Relaxed structures from a DFT study of CoF2 adsorbed on Co(0001)

They can include metastable forms and reference structures, such as a clean host or a free molecule. Learned potentials proposed many of the starting structures, and made any amorphous part.

A slab (Co65F2, net moment 106.2 μB), relaxed in rev-vdW-DF2 with the first 32 atoms held:
67
Lattice="9.913 0 0 -4.9565 8.5849 0 0 0 22.5" pbc="T T F"
Co 0 1.431 6
Co 2.478 1.431 6
Co 4.957 1.431 6
Co 7.435 1.431 6
Co -1.239 3.577 6
Co 1.239 3.577 6
Co 3.717 3.577 6
Co 6.196 3.577 6
Co -2.478 5.723 6
Co 0 5.723 6
Co 2.478 5.723 6
Co 4.957 5.723 6
Co -3.717 7.87 6
Co -1.239 7.87 6
Co 1.239 7.87 6
Co 3.717 7.87 6
Co 1.239 0.715 8.001
Co 3.717 0.715 8.001
Co 6.196 0.715 8.001
Co 8.674 0.715 8.001
Co 0 2.862 8.001
Co 2.478 2.862 8.001
Co 4.957 2.862 8.001
Co 7.435 2.862 8.001
Co -1.239 5.008 8.001
Co 1.239 5.008 8.001
Co 3.717 5.008 8.001
Co 6.196 5.008 8.001
Co -2.478 7.154 8.001
Co 0 7.154 8.001
Co 2.478 7.154 8.001
Co 4.957 7.154 8.001
Co 0.009 1.423 10.03
Co 2.488 1.425 10.035
Co 4.969 1.42 10.034
Co 7.44 1.43 10.033
Co -1.231 3.573 10.035
Co 1.25 3.573 10.03
Co 3.728 3.561 10.001
Co 0.003 5.72 10.033
Co 2.487 5.739 10.048
Co -3.698 7.869 10.001
Co -1.223 7.864 10.034
Co 3.708 7.854 10.048
Co 6.202 3.592 10.062
Co -2.488 5.711 10.062
Co 4.976 5.712 10.062
Co 1.264 7.856 10.067
Co 1.249 0.727 11.968
Co 3.723 0.712 11.974
Co 6.202 0.721 11.975
Co 8.68 0.737 11.964
Co 2.473 2.848 11.968
Co 4.951 2.838 11.963
Co 0.008 2.857 11.974
Co 7.443 2.856 11.97
Co 3.673 4.935 11.959
Co -1.23 5.004 11.97
Co 1.224 4.992 11.964
Co -0.001 7.146 11.975
Co -2.46 7.17 11.963
Co 4.998 7.229 11.959
Co 6.207 5.002 12.118
Co 2.478 7.154 12.126
Co 4.353 6.072 13.799
F 5.915 5.169 14.153
F 2.789 6.975 14.163

A slab (Co65F2, net moment 106.2 μB), relaxed in rev-vdW-DF2 with the first 32 atoms held:
67
Lattice="9.913 0 0 -4.9565 8.5849 0 0 0 22.5" pbc="T T F"
Co 0 1.431 6
Co 2.478 1.431 6
Co 4.957 1.431 6
Co 7.435 1.431 6
Co -1.239 3.577 6
Co 1.239 3.577 6
Co 3.717 3.577 6
Co 6.196 3.577 6
Co -2.478 5.723 6
Co 0 5.723 6
Co 2.478 5.723 6
Co 4.957 5.723 6
Co -3.717 7.87 6
Co -1.239 7.87 6
Co 1.239 7.87 6
Co 3.717 7.87 6
Co 1.239 0.715 8.001
Co 3.717 0.715 8.001
Co 6.196 0.715 8.001
Co 8.674 0.715 8.001
Co 0 2.862 8.001
Co 2.478 2.862 8.001
Co 4.957 2.862 8.001
Co 7.435 2.862 8.001
Co -1.239 5.008 8.001
Co 1.239 5.008 8.001
Co 3.717 5.008 8.001
Co 6.196 5.008 8.001
Co -2.478 7.154 8.001
Co 0 7.154 8.001
Co 2.478 7.154 8.001
Co 4.957 7.154 8.001
Co -0.009 1.416 10.048
Co 2.497 1.43 10.001
Co 4.972 1.425 10.034
Co -1.234 3.576 10.033
Co 1.248 3.57 10.03
Co 3.727 3.572 10.035
Co 6.208 3.566 10.033
Co 0.007 5.719 10.035
Co 2.489 5.72 10.03
Co 4.967 5.707 10.001
Co 1.242 7.866 10.033
Co 3.726 7.885 10.048
Co 7.459 1.417 10.067
Co -2.472 5.738 10.062
Co -3.698 7.858 10.062
Co -1.249 7.857 10.062
Co 3.735 0.732 11.964
Co 6.194 0.708 11.975
Co 1.281 0.791 11.959
Co 0.006 2.883 11.964
Co 2.488 2.873 11.968
Co 4.963 2.858 11.974
Co 7.441 2.867 11.975
Co -1.231 5.002 11.97
Co 1.248 5.003 11.974
Co 3.713 4.994 11.968
Co 6.19 4.984 11.964
Co 0.009 7.15 11.97
Co 2.463 7.138 11.963
Co 4.912 7.08 11.959
Co 8.673 0.716 12.128
Co -2.466 7.147 12.119
Co -4.321 8.218 13.799
F 8.983 0.536 14.163
F -2.758 7.316 14.152

A slab (Co65F2, net moment 106.3 μB), relaxed in rev-vdW-DF2 with the first 32 atoms held:
67
Lattice="9.913 0 0 -4.9565 8.5849 0 0 0 22.5" pbc="T T F"
Co 0 1.431 6
Co 2.478 1.431 6
Co 4.957 1.431 6
Co 7.435 1.431 6
Co -1.239 3.577 6
Co 1.239 3.577 6
Co 3.717 3.577 6
Co 6.196 3.577 6
Co -2.478 5.723 6
Co 0 5.723 6
Co 2.478 5.723 6
Co 4.957 5.723 6
Co -3.717 7.87 6
Co -1.239 7.87 6
Co 1.239 7.87 6
Co 3.717 7.87 6
Co 1.239 0.715 8.001
Co 3.717 0.715 8.001
Co 6.196 0.715 8.001
Co 8.674 0.715 8.001
Co 0 2.862 8.001
Co 2.478 2.862 8.001
Co 4.957 2.862 8.001
Co 7.435 2.862 8.001
Co -1.239 5.008 8.001
Co 1.239 5.008 8.001
Co 3.717 5.008 8.001
Co 6.196 5.008 8.001
Co -2.478 7.154 8.001
Co 0 7.154 8.001
Co 2.478 7.154 8.001
Co 4.957 7.154 8.001
Co 0.007 1.434 10.035
Co 7.445 1.435 10.033
Co 1.25 3.568 10.033
Co 3.725 3.572 10.036
Co 6.201 3.569 10.033
Co -2.453 5.709 10.049
Co -0.008 5.708 10.048
Co 2.486 5.722 10.03
Co 4.967 5.722 10.031
Co -3.718 7.873 10.003
Co 1.258 7.872 10.001
Co 3.726 7.868 10.035
Co 2.502 1.414 10.063
Co 4.949 1.414 10.061
Co -1.23 3.592 10.064
Co -1.231 7.878 10.06
Co 1.221 0.713 11.967
Co 6.225 0.713 11.965
Co 8.679 0.714 11.973
Co 0.014 2.856 11.976
Co 2.483 2.861 11.971
Co 4.963 2.86 11.969
Co 7.434 2.858 11.974
Co 1.268 4.994 11.966
Co 3.724 5.007 11.974
Co 6.178 4.994 11.965
Co -2.558 7.143 11.959
Co 0.091 7.144 11.958
Co 2.499 7.148 11.969
Co 4.948 7.147 11.97
Co 3.722 0.719 12.116
Co -1.233 5 12.124
Co -1.233 7.159 13.8
F 3.731 0.378 14.153
F -1.24 5.354 14.163

A slab (Co65F2, net moment 106.2 μB), relaxed in rev-vdW-DF2 with the first 32 atoms held:
67
Lattice="9.913 0 0 -4.9565 8.5849 0 0 0 22.5" pbc="T T F"
Co 0 1.431 6
Co 2.478 1.431 6
Co 4.957 1.431 6
Co 7.435 1.431 6
Co -1.239 3.577 6
Co 1.239 3.577 6
Co 3.717 3.577 6
Co 6.196 3.577 6
Co -2.478 5.723 6
Co 0 5.723 6
Co 2.478 5.723 6
Co 4.957 5.723 6
Co -3.717 7.87 6
Co -1.239 7.87 6
Co 1.239 7.87 6
Co 3.717 7.87 6
Co 1.239 0.715 8.001
Co 3.717 0.715 8.001
Co 6.196 0.715 8.001
Co 8.674 0.715 8.001
Co 0 2.862 8.001
Co 2.478 2.862 8.001
Co 4.957 2.862 8.001
Co 7.435 2.862 8.001
Co -1.239 5.008 8.001
Co 1.239 5.008 8.001
Co 3.717 5.008 8.001
Co 6.196 5.008 8.001
Co -2.478 7.154 8.001
Co 0 7.154 8.001
Co 2.478 7.154 8.001
Co 4.957 7.154 8.001
Co 0.017 1.426 10.033
Co 4.949 1.416 10.047
Co 7.454 1.43 10.002
Co -1.228 3.572 10.034
Co 1.253 3.566 10.034
Co 3.724 3.577 10.033
Co 6.206 3.57 10.03
Co -2.466 5.72 10.031
Co 0.012 5.706 10.001
Co 4.965 5.72 10.035
Co -3.713 7.866 10.032
Co -1.229 7.886 10.048
Co 2.504 1.417 10.066
Co 2.486 5.738 10.062
Co 1.26 7.858 10.061
Co 3.709 7.858 10.061
Co 1.238 0.707 11.974
Co 8.693 0.732 11.963
Co 6.239 0.79 11.961
Co 0.007 2.859 11.974
Co 2.486 2.865 11.975
Co 4.964 2.882 11.963
Co 7.446 2.873 11.968
Co -1.243 4.995 11.968
Co 1.235 4.984 11.963
Co 3.727 5.002 11.971
Co 6.205 5.002 11.974
Co -2.493 7.138 11.964
Co -0.043 7.081 11.958
Co 4.966 7.15 11.97
Co 3.718 0.715 12.125
Co 2.491 7.147 12.117
Co 0.634 8.214 13.801
F 4.022 0.521 14.165
F 2.205 7.325 14.152
